Relaxed structures: Fm-3m Ir(110) on Pm-3m ThTe(110)

6 cells of Ir(110) on 3 of ThTe(110), with [1-11] along [1-11]; the film is strained by +0.5% and +0.5% in the plane and −0.1% along its normal. The learned potential PET-MAD placed the film on the substrate, for up to three pairs of terminations. DFT then relaxed up to 6 Å on each side of the interface, with the rest of the substrate held and the rest of the film rigid, and the same atoms of each slab alone.

The interface (Ir54Te15Th15), relaxed in r2SCAN+rVV10:
84
Lattice="3.852 5.4475 0 -7.704 5.4475 0 0 0 38.4" pbc="T T F"
Te -1.936 2.73 7.262
Te 1.916 2.73 7.262
Te -1.936 8.178 7.262
Th -3.866 5.456 7.601
Th -0.014 5.456 7.601
Th 3.838 5.456 7.601
Th -3.857 2.727 10.079
Th -0.005 2.727 10.079
Te -5.784 5.449 10.136
Te -1.932 5.449 10.136
Te 1.92 5.449 10.136
Th -3.857 8.175 10.079
Th 0 0 12.815
Te -1.926 2.724 12.815
Te 1.926 2.724 12.815
Th -3.852 5.447 12.815
Th 0 5.448 12.815
Te -1.926 8.171 12.815
Th -3.821 2.749 15.527
Th -0.026 2.701 15.527
Te -5.777 5.447 15.502
Te -1.932 5.449 15.46
Te 1.934 5.448 15.459
Th -3.85 8.172 15.53
Te 1.804 2.833 18.103
Te -1.795 8.06 18.106
Th 0.004 5.447 18.2
Te -1.92 2.722 18.373
Th -3.998 5.772 18.723
Th -3.694 10.567 18.724
Ir -1.362 0.99 20.474
Ir -2.468 4.456 20.472
Ir -6.348 7.242 20.503
Ir -1.333 9.099 20.503
Ir -3.84 8.17 20.579
Ir 0.012 5.446 20.671
Ir 1.952 4.098 21.845
Ir -7.069 5.03 21.783
Ir -4.463 5.864 21.782
Ir -1.928 6.796 21.845
Ir -0.578 3.165 21.893
Ir 0.601 7.729 21.893
Ir -1.275 0.921 23.184
Ir -2.553 4.525 23.184
Ir -6.386 7.259 23.159
Ir -3.84 8.17 23.216
Ir -1.294 9.082 23.159
Ir 0.012 5.447 23.292
Ir -3.204 2.288 24.573
Ir -0.624 3.158 24.573
Ir 1.948 4.076 24.568
Ir -7.047 4.997 24.57
Ir -4.484 5.897 24.57
Ir -1.923 6.817 24.568
Ir -1.272 0.907 25.917
Ir -5.124 3.631 25.917
Ir -2.556 4.539 25.917
Ir 0.012 5.447 25.917
Ir -6.408 7.263 25.917
Ir -3.84 8.171 25.917
Ir -3.198 2.268 27.233
Ir -0.63 3.176 27.233
Ir 1.938 4.084 27.233
Ir -7.05 4.992 27.233
Ir -4.482 5.9 27.233
Ir -1.914 6.808 27.233
Ir -1.269 0.906 28.609
Ir -5.121 3.63 28.609
Ir -2.553 4.538 28.609
Ir 0.015 5.446 28.609
Ir -6.405 7.262 28.609
Ir -3.837 8.17 28.609
Ir -3.192 2.268 30.009
Ir -0.624 3.176 30.009
Ir 1.944 4.083 30.009
Ir -7.044 4.991 30.009
Ir -4.476 5.899 30.009
Ir -1.908 6.807 30.009
Ir -1.266 0.904 31.197
Ir -5.118 3.628 31.197
Ir -2.55 4.536 31.197
Ir 0.018 5.444 31.197
Ir -6.402 7.26 31.197
Ir -3.834 8.168 31.197

The strained slab of Fm-3m Ir(110) alone (Ir54), relaxed in r2SCAN+rVV10:
54
Lattice="3.852 5.4475 0 -7.704 5.4475 0 0 0 24" pbc="T T F"
Ir -1.266 0.908 6.731
Ir -5.118 3.632 6.731
Ir -2.55 4.54 6.731
Ir 0.018 5.448 6.731
Ir -6.402 7.264 6.731
Ir -3.834 8.172 6.731
Ir -3.193 2.27 7.913
Ir -0.625 3.178 7.913
Ir 1.943 4.086 7.913
Ir -7.045 4.994 7.913
Ir -4.477 5.902 7.913
Ir -1.909 6.81 7.913
Ir -1.267 0.908 9.314
Ir -5.119 3.632 9.314
Ir -2.551 4.54 9.314
Ir 0.017 5.448 9.314
Ir -6.403 7.264 9.314
Ir -3.835 8.172 9.314
Ir -3.193 2.271 10.673
Ir -0.625 3.178 10.673
Ir 1.943 4.086 10.673
Ir -7.045 4.994 10.673
Ir -4.477 5.902 10.673
Ir -1.909 6.81 10.673
Ir -1.267 0.909 12.006
Ir -5.119 3.633 12.006
Ir -2.551 4.541 12.006
Ir 0.017 5.449 12.006
Ir -6.403 7.264 12.006
Ir -3.835 8.172 12.006
Ir -3.193 2.27 13.323
Ir -0.625 3.178 13.323
Ir 1.943 4.086 13.323
Ir -7.045 4.994 13.323
Ir -4.477 5.901 13.323
Ir -1.909 6.809 13.323
Ir -1.265 0.908 14.699
Ir -5.117 3.631 14.699
Ir -2.549 4.539 14.699
Ir 0.019 5.447 14.699
Ir -6.401 7.263 14.699
Ir -3.833 8.171 14.699
Ir -3.187 2.269 16.099
Ir -0.619 3.177 16.099
Ir 1.949 4.085 16.099
Ir -7.039 4.993 16.099
Ir -4.471 5.901 16.099
Ir -1.903 6.809 16.099
Ir -1.262 0.906 17.287
Ir -5.114 3.63 17.287
Ir -2.546 4.538 17.287
Ir 0.022 5.446 17.287
Ir -6.398 7.261 17.287
Ir -3.83 8.169 17.287
